Relaxed structures: amorphous Si42Al34Mg24 oxide

A learned potential made each cell by melting and quenching, and DFT then relaxed it at 0 K.

A cell of the glass, with its volume free (Al14Mg9O62Si16), relaxed in r2SCAN+rVV10:
101
Lattice="10.7266 0 0 0 10.7266 0 0 0 10.7266" pbc="T T T"
O 2.843 2.854 0.136
O 10.127 0.902 0.221
Mg 3.686 6.606 0.324
Al 7.027 9.925 0.333
Mg 1.275 1.486 0.405
O 8.352 2.813 0.704
Si 5.807 4.029 0.797
O 5.563 2.486 0.91
Al 1.908 4.128 0.954
Al 10.001 10.068 1.025
O 4.837 7.84 1.123
O 4.562 4.994 1.225
O 8.946 6.92 1.421
O 2.207 7.969 1.448
O 0.678 3.02 1.509
Si 2.138 9.617 1.475
O 8.355 10.126 1.588
O 5.994 10.083 1.985
O 6.865 4.483 2.071
O 0.67 10.065 2.112
Si 7.953 3.228 2.236
O 2.358 5.229 2.323
O 3.258 10.415 2.295
Mg 5.385 1.289 2.385
Si 5.387 8.597 2.364
Al 1.763 6.841 2.734
Al 3.952 4.798 2.872
Si 9.474 7.175 2.95
O 9.196 3.808 3.026
O 0.167 6.556 3.036
O 6.786 7.943 2.978
O 7.202 2.048 3.064
Al 10.597 2.778 3.071
Al 7.748 9.475 3.162
O 4.061 3.183 3.404
O 9.376 8.735 3.428
Mg 6.75 5.959 3.467
O 9.753 1.244 3.599
O 4.529 8.633 3.794
O 4.732 6.004 3.925
O 8.628 6.323 4.065
O 1.126 2.997 4.2
Mg 10.642 10.282 4.168
O 2.42 7.313 4.256
Mg 3.288 10.37 4.268
O 4.85 1.042 4.393
Al 8.206 1.394 4.439
O 7.229 10.55 4.509
Si 3.964 7.302 4.62
O 1.58 0.389 4.812
Si 4.255 2.519 4.865
Si 1.448 1.937 5.36
O 7.188 5.048 5.443
Al 5.804 0.087 5.64
O 7.927 2.523 5.738
O 5.351 3.339 5.663
Si 8.343 6.201 5.697
O 2.99 2.321 5.809
O 9.641 10.157 5.819
O 4.244 9.949 5.98
O 7.669 7.604 6.058
Si 6.842 3.599 6.202
O 4.13 7.392 6.226
O 0.408 2.149 6.553
O 9.447 5.753 6.801
O 6.345 0.751 7.102
Si 4.147 8.791 7.129
Si 9.619 9.694 7.315
Al 7.119 7.964 7.678
O 10.513 8.342 7.713
O 6.675 3.984 7.767
O 5.632 8.845 7.769
Al 10.469 6.613 7.968
O 8.098 9.461 7.96
Al 10.671 1.761 8.129
O 1.404 6.108 8.054
O 10.43 0.012 8.301
O 3.007 9.06 8.251
O 2.908 3.874 8.368
O 6.966 6.419 8.392
Al 6.71 10.639 8.539
Al 5.711 5.28 8.683
O 3.871 1.379 8.834
Si 2.553 5.365 8.877
O 9.335 2.641 9.016
Mg 8.214 4.772 8.952
O 4.093 6.012 9.017
Mg 1.059 9.358 9.041
O 1.296 1.965 9.195
Si 2.854 2.488 9.234
O 9.482 6.397 9.518
Mg 3.849 10.38 9.59
O 7.779 0.621 9.911
O 5.701 10.167 9.939
O 6.43 4.628 10.167
Si 8.869 1.752 10.321
O 7.686 8.372 10.4
O 2.073 5.425 10.458
Si 9.065 7.575 10.639
O 10.292 8.704 10.632
O 2.093 10.218 10.654

A cell of the glass, with its volume free (Al12Mg9O59Si16), relaxed in r2SCAN+rVV10:
96
Lattice="10.6114 0 0 0 10.6114 0 0 0 10.6114" pbc="T T T"
O 5.465 4.373 0.034
O 2.653 4.403 0.142
O 10.279 8.735 0.239
Si 9.358 5.488 0.407
Si 0.71 7.538 0.482
O 9.949 4.034 0.605
Si 9.625 10.089 0.886
O 5.235 1.572 1.032
O 7.756 2.047 1.212
O 1.324 2.368 1.18
Al 6.942 0.491 1.317
Al 1.661 0.649 1.367
Mg 9.654 2.278 1.491
Si 2.203 3.673 1.587
O 8.95 6.499 1.57
O 5.788 6.743 1.585
O 8.231 9.903 1.625
O 0.122 0.119 1.904
O 1.147 7.232 1.959
Mg 5.114 8.545 1.977
Si 4.202 1.659 2.238
O 3.09 0.499 2.308
O 3.543 3.154 2.328
O 1.425 4.618 2.595
O 5.799 10.261 2.575
Si 5.979 6.275 3.16
Si 8.914 6.68 3.199
Al 1.378 6.237 3.448
O 7.53 5.936 3.591
O 8.982 8.214 3.648
O 9.628 2.441 3.659
O 4.842 1.724 3.803
O 5.059 5.147 3.772
O 10.182 5.906 3.832
O 5.699 7.794 3.798
Si 5.842 0.427 4.001
O 7.301 1.066 3.979
O 2.648 7.367 4.035
Mg 0.023 4.022 4.24
Mg 4.622 3.573 4.641
Si 8.609 1.711 4.69
O 1.597 5.155 5.032
Al 8.972 9.037 5.126
O 5.353 10.141 5.249
O 9.175 0.28 5.369
Al 5.883 8.404 5.42
Si 3.026 7.879 5.479
O 2.78 9.549 5.742
O 8.123 2.738 5.826
O 7.515 8.449 6.059
O 3.138 3.512 6.204
O 4.483 7.66 6.173
O 0.454 3.342 6.324
O 10.268 8.923 6.276
Si 1.756 4.431 6.429
O 5.452 2.783 6.478
O 1.921 7.456 6.632
Al 1.33 9.129 6.815
Al 4.082 10.134 6.94
Al 9.795 10.588 7.09
Al 7.071 3.02 7.201
Si 4.061 2.672 7.294
O 3.494 1.164 7.436
O 7.173 4.725 7.592
O 0.854 10.589 7.611
O 9.431 1.612 7.761
Si 10.381 2.894 7.775
O 8.889 6.812 7.811
O 5.528 9.866 7.808
O 1.822 5.123 7.879
Al 7.895 8.25 7.859
O 8.507 9.907 8.124
O 9.69 4.285 8.316
Si 8.437 5.372 8.304
Mg 2.794 6.831 8.257
O 3.017 9.204 8.293
Mg 1.92 1.03 8.748
O 7.149 2.189 8.757
O 0.989 2.685 8.805
O 3.985 3.331 8.759
Al 8.154 0.752 9.184
O 6.733 7.879 9.167
O 4.209 6.05 9.277
Al 5.855 9.379 9.414
Mg 0.899 4.465 9.62
Si 4.094 4.558 9.858
Si 2.966 9.2 9.921
O 8.095 5.494 9.953
O 2.054 7.851 10.151
O 6.804 10.606 10.188
O 9.533 0.635 10.329
O 0.083 6.225 10.287
Mg 6.131 6.291 10.292
O 2.205 10.563 10.401
Mg 6.466 2.755 10.579
O 4.456 9.039 10.577

A cell of the glass, with its volume free (Al12Mg9O59Si16), relaxed in r2SCAN+rVV10:
96
Lattice="10.5599 0 0 0 10.5599 0 0 0 10.5599" pbc="T T T"
Si 4.291 5.836 0.04
O 2.549 0.289 0.084
Al 0.726 4.123 0.064
O 6.631 2.555 0.333
O 4.303 4.223 0.282
O 1.276 8.148 0.251
O 8.444 8.824 0.375
Si 8.847 10.382 0.42
O 9.632 3.611 0.516
O 10.393 0.064 0.644
Al 1.342 9.859 0.83
Si 8.615 4.848 0.876
O 9.476 6.277 1.012
O 4.044 8.812 1.188
O 1.438 5.168 1.283
O 5.245 0.669 1.402
Al 0.779 6.798 1.424
O 7.964 0.594 1.539
Si 6.614 1.486 1.569
O 4.181 6.235 1.637
Al 8.8 7.802 1.719
Mg 3.19 4.396 2.122
O 7.61 4.769 2.073
Si 3.699 7.669 2.247
O 10.374 8.009 2.497
O 1.87 9.877 2.517
O 2.145 7.288 2.607
Mg 4.51 10.122 2.808
O 7.756 8.112 3.075
O 6.738 2.046 3.169
O 0.891 1.659 3.42
O 4.819 4.188 3.516
O 4.22 8.244 3.647
Al 1.13 8.401 3.596
Mg 6.776 4.145 3.673
Si 1.778 0.4 3.768
O 2.401 3.956 3.995
O 3.348 0.789 4.114
O 6.101 10.117 4.06
Si 6.733 0.97 4.449
Al 0.95 3.03 4.507
O 10.283 4.184 4.531
Si 8.28 7.832 4.547
O 8.919 6.367 4.67
Si 3.814 4.298 4.774
O 1.177 9.791 4.754
O 0.934 7.16 4.942
Mg 5.499 8.451 4.991
O 8.258 0.875 5.069
Al 10.436 5.675 5.3
O 3.797 5.811 5.371
O 9.215 8.962 5.365
O 5.787 1.577 5.601
O 7.084 7.553 5.627
Al 3.983 1.446 5.667
O 6.993 4.486 5.672
Al 2.409 6.654 5.882
O 1.203 2.197 6.042
O 4.016 3.208 5.987
Si 8.855 10.386 6.125
Al 7.788 5.914 6.253
Mg 0.702 8.901 6.444
O 2.61 8.277 6.509
O 1.345 5.471 6.694
O 3.54 0.231 6.799
Mg 6.038 3.194 6.807
O 5.079 8.654 6.85
O 10.261 0.172 6.871
O 9.518 5.878 6.97
Si 3.672 9.275 7.271
O 7.742 10.034 7.288
Si 0.414 1.707 7.357
Si 0.318 5.947 7.905
O 7.105 6.434 7.886
Mg 6.589 8.362 7.926
O 9.821 2.587 7.985
O 6.829 1.938 8.206
O 0.746 7.538 8.159
O 1.532 1.217 8.432
Si 7.15 0.418 8.57
O 5.758 4.207 8.59
O 3.275 9.053 8.841
Si 6.637 5.48 9.094
O 0.403 5.139 9.242
O 6.081 9.939 9.163
Al 2.142 7.772 9.325
O 4.062 1.824 9.371
Mg 8.55 2.73 9.438
O 8.446 0.596 9.575
Si 2.464 1.611 9.7
O 3.129 6.381 9.651
Al 5.222 3.026 9.877
O 7.903 4.864 9.9
O 5.73 6.41 10.064
Mg 4.452 10.16 10.35
O 1.842 2.842 10.495

A cell of the glass, with its volume free (Al14Mg9O62Si16), relaxed in r2SCAN+rVV10:
101
Lattice="10.6624 0 0 0 10.6624 0 0 0 10.6624" pbc="T T T"
O 5.78 5.695 0.099
Si 7.692 10.407 0.054
O 9.806 2.65 0.192
Al 10.383 1.039 0.427
O 2.359 7.983 0.459
Mg 7.673 5.911 0.609
O 10.343 8.558 0.901
O 8.958 0.18 1.037
O 7.079 9.168 1.062
O 7.644 3.659 1.204
O 4.415 9.316 1.188
Mg 4.001 5.036 1.336
Si 2.294 2.574 1.379
Si 9.293 3.433 1.47
O 9.853 4.961 1.541
O 1.043 1.456 1.59
O 5.203 3.43 1.574
Al 1.155 8.192 1.64
O 2.193 4.069 1.934
Mg 8.941 9.112 2.056
Si 5.755 9.434 2.055
O 8.716 7.091 2.35
O 3.245 1.693 2.411
Si 6.497 4.042 2.375
O 6.776 5.601 2.627
O 5.894 0.164 2.75
Si 9.957 6.079 2.698
O 0.792 6.75 2.698
O 1.557 9.603 2.734
O 9.504 2.775 2.906
Mg 5.138 1.849 3.006
Al 1.846 0.765 3.102
O 3.845 5.823 3.098
O 5.766 8.068 3.075
Mg 2.023 5.247 3.489
Al 7.366 7.22 3.571
O 6.559 3.191 3.73
O 8.103 8.973 3.852
Al 4.441 7.185 3.954
O 9.717 5.352 4.107
Si 1.993 9.233 4.319
Al 9.957 2.089 4.432
O 2.949 7.981 4.38
O 1.011 1.627 4.475
O 2.818 10.659 4.508
O 8.934 0.715 4.636
Mg 7.679 4.389 4.85
Si 7.962 10.167 4.95
O 7.56 6.39 5.078
O 0.598 9.22 5.068
O 1.241 4.506 5.335
O 6.437 10.561 5.293
O 5.127 6.989 5.586
O 3.215 2.944 5.734
O 9.339 3.379 5.682
Al 2.592 1.27 5.797
Al 10.356 5.276 5.759
O 10.544 6.939 6.231
Al 10.111 8.624 6.212
Si 2.441 4.185 6.44
O 8.529 9.441 6.359
O 4.176 0.417 6.637
O 6.737 4.552 6.601
Al 6.597 6.354 6.595
Si 5.793 0.479 6.668
O 6.219 2.024 6.724
O 2.757 5.776 6.739
Al 3.988 6.987 6.891
O 1.917 0.472 7.238
Si 9.461 3.105 7.344
O 3.041 8.386 7.291
O 10.318 1.792 7.494
Mg 1.338 7.404 7.519
O 10.131 4.641 7.616
Si 6.557 3.317 7.652
O 7.388 7.398 7.71
O 0.099 9.242 7.727
Al 3.25 10.069 7.804
O 6.201 10.138 7.843
Al 7.55 9.061 7.923
O 2.237 3.623 7.964
O 5.105 6.11 7.953
Al 0.396 0.326 8.056
O 8.097 2.999 8.16
O 5.623 3.504 8.91
O 0.232 6.945 9.005
Si 10.251 5.488 9.192
Si 2.272 4.056 9.52
Si 4.822 6.1 9.548
O 8.332 9.543 9.452
O 3.318 9.996 9.523
Mg 10.292 8.789 9.662
O 0.303 0.142 9.762
O 8.818 5.492 9.825
O 4.496 7.678 9.753
O 0.804 4.606 9.867
O 3.423 5.195 9.923
O 6.693 0.912 10.438
O 2.611 2.736 10.446
Mg 6.24 2.738 10.533
Si 3.621 8.788 10.539

A cell of the glass, with its volume free (Al12Mg10O60Si16), relaxed in r2SCAN+rVV10:
98
Lattice="10.7406 0 0 0 10.7406 0 0 0 10.7406" pbc="T T T"
Mg 7.155 1.995 0.055
O 1.043 8.888 0.133
O 7.337 10.569 0.117
O 5.185 6.249 0.152
O 4.846 9.873 0.231
O 9.976 10.297 0.205
Si 10.293 2.753 0.439
Mg 7.072 7.061 0.411
O 2.434 6.114 0.505
Si 0.913 10.601 0.511
O 8.656 8.283 0.559
Mg 0.595 5.296 0.763
Si 8.57 9.876 0.925
O 0.491 1.534 1.055
Mg 5.728 4.384 1.14
Si 3.9 6.45 1.122
O 6.195 2.529 1.652
O 10.014 3.755 1.807
Al 4.871 9.256 1.849
O 3.762 7.884 1.864
O 1.821 10.495 1.966
O 7.163 5.824 2.113
O 6.375 8.282 2.085
O 4.198 5.228 2.205
Mg 1.815 1.75 2.515
O 0.128 6.028 2.525
O 8.568 10.214 2.482
Al 5.211 1.661 2.76
O 3.603 2.424 2.836
Mg 8.981 5.651 2.909
O 4.854 10.653 2.937
Si 6.662 7.058 3.123
O 8.99 1.917 3.189
Si 10.007 3.157 3.399
O 0.572 8.325 3.463
Al 1.329 9.812 3.562
Si 9.229 0.381 3.662
Si 0.822 6.807 3.747
O 0.788 2.819 3.793
Al 4.022 5.819 3.842
O 0.06 0.178 3.9
O 8.067 7.25 3.982
O 2.409 6.477 4.086
O 5.454 6.723 4.108
O 9.351 4.325 4.331
O 5.345 2.034 4.622
Al 3.724 2.873 4.564
Mg 4.102 0.194 4.774
O 8.399 0.138 5.018
O 3.579 4.54 4.98
O 2.499 9.791 4.959
O 0.324 6.209 5.194
O 2.661 1.706 5.277
Al 2.017 5.381 5.648
Si 8.144 7.55 5.641
Al 1.054 2.314 5.787
O 10.064 2.001 5.868
O 9.45 8.488 5.886
Al 9.923 4.988 5.987
O 1.029 4.038 6.143
O 6.814 8.258 6.114
O 5.355 10.656 6.22
Al 6.003 1.559 6.292
O 8.493 6.142 6.324
Si 8.936 0.974 6.35
Si 2.461 9.518 6.591
O 3.787 8.498 6.793
O 7.612 1.666 6.907
O 1.007 8.982 7.003
Al 5.631 9.108 7.005
O 2.503 6.161 7.087
Si 10.122 9.115 7.204
O 5.107 2.624 7.357
O 9.641 10.646 7.372
O 2.871 10.729 7.574
O 1.248 1.984 7.694
O 9.913 4.712 7.708
O 5.075 6.563 7.829
Si 3.597 7.087 7.777
Mg 0.584 3.707 8.335
Mg 9.047 6.21 8.447
O 9.69 8.298 8.54
Si 2.245 1.102 8.594
O 6.099 9.378 8.666
Si 4.924 2.462 8.937
Mg 5.941 5.497 9.106
O 2.962 7.739 9.096
O 3.379 2.08 9.253
O 5.822 1.173 9.501
O 7.654 6.039 9.688
O 1.58 0.357 9.848
O 5.535 3.669 9.844
Si 5.943 10.325 9.923
O 0.13 6.686 10.163
O 0.529 3.722 10.315
Al 1.775 7.416 10.253
Al 10.132 8.31 10.269
O 8.953 2.319 10.507

A cell of the glass, with its volume free (Al14Mg9O62Si16), relaxed in r2SCAN+rVV10:
101
Lattice="10.5067 0 0 0 10.5067 0 0 0 10.5067" pbc="T T T"
O 2.974 1.818 0.032
Al 1.987 0.214 0.148
O 2.745 9.111 0.116
O 0.105 0.751 0.18
O 8.162 0.21 0.266
Si 4.313 5.071 0.292
Mg 1.126 4.452 0.378
Si 9.192 1.486 0.491
O 7.586 4.656 0.598
Mg 4.381 7.924 0.695
Al 6.459 10.407 0.67
Al 1.714 7.711 0.815
O 3.024 4.321 1.097
O 0.799 6.13 1.333
O 5.806 1.321 1.361
O 0.531 8.993 1.382
O 5.113 5.725 1.586
O 5.858 8.947 1.55
Al 2.622 2.493 1.715
O 1.944 0.668 1.924
O 8.913 2.2 1.871
O 0.993 3.158 1.888
O 2.964 7.389 2.135
Mg 7.034 5.293 2.267
Si 0.875 10.092 2.549
O 9.467 4.781 2.74
Si 5.213 1.504 2.832
Al 10.032 3.103 2.833
Mg 3.285 5.492 2.789
Si 0.109 5.924 2.792
O 3.936 2.487 2.865
O 9.952 7.361 3.149
Si 5.929 9.296 3.161
O 10.081 0.128 3.269
O 7.38 9.916 3.312
O 4.835 10.503 3.414
O 7.49 6.743 3.682
O 1.832 9.486 3.748
O 6.402 2.096 3.798
O 1.246 5.522 3.932
Mg 3.353 8.067 3.906
O 5.355 8.064 4.039
O 6.138 4.671 4.063
Al 8.771 10.134 4.289
Si 8.877 7.256 4.375
O 10.172 2.698 4.545
Al 5.953 6.43 4.627
O 3.991 6.12 4.752
Si 6.4 3.291 4.862
Si 2.161 10.332 5.121
O 2.927 1.205 5.186
O 8.838 8.642 5.161
O 9.512 6.108 5.335
O 8.564 0.777 5.644
O 7.878 3.386 5.636
O 2.694 3.935 5.62
O 3.259 9.155 5.561
Si 9.174 2.345 5.724
Al 0.602 5.362 5.664
O 5.328 2.937 6.031
Al 3.596 2.508 6.058
Si 3.313 5.358 6.065
O 0.867 10.387 6.053
O 6.587 6.285 6.273
O 1.973 6.172 6.597
Mg 8.331 5.278 6.728
O 10.292 4.399 6.902
Si 3.725 9.048 7.104
O 9.641 2.039 7.305
O 4.368 5.111 7.291
O 4.837 10.207 7.28
Al 8.635 0.425 7.484
O 4.3 7.621 7.456
Al 5.517 6.403 7.645
Al 0.956 10.087 7.745
O 3.623 2.399 7.856
O 8.868 6.849 7.895
O 2.304 8.962 7.877
O 7.368 9.172 7.874
O 7.033 1.095 7.985
Mg 5.529 3.396 8.093
Si 6.143 10.28 8.244
Al 10.273 3.411 8.332
O 7.482 4.22 8.335
O 9.839 9.954 8.347
Mg 2.531 7.033 8.481
Si 7.755 7.763 8.679
O 1.785 0.753 8.768
Si 2.53 2.191 9.008
O 6.4 6.988 9.016
O 1.375 3.356 9.11
Al 9.875 6.656 9.359
O 9.772 4.876 9.565
O 0.943 7.274 9.618
O 5.642 9.974 9.71
O 9.007 2.638 9.774
O 4.981 4.065 9.789
Si 8.192 4.147 9.79
O 3.6 6.397 10.055
O 8.681 7.859 10.058
Mg 9.697 9.472 10.398
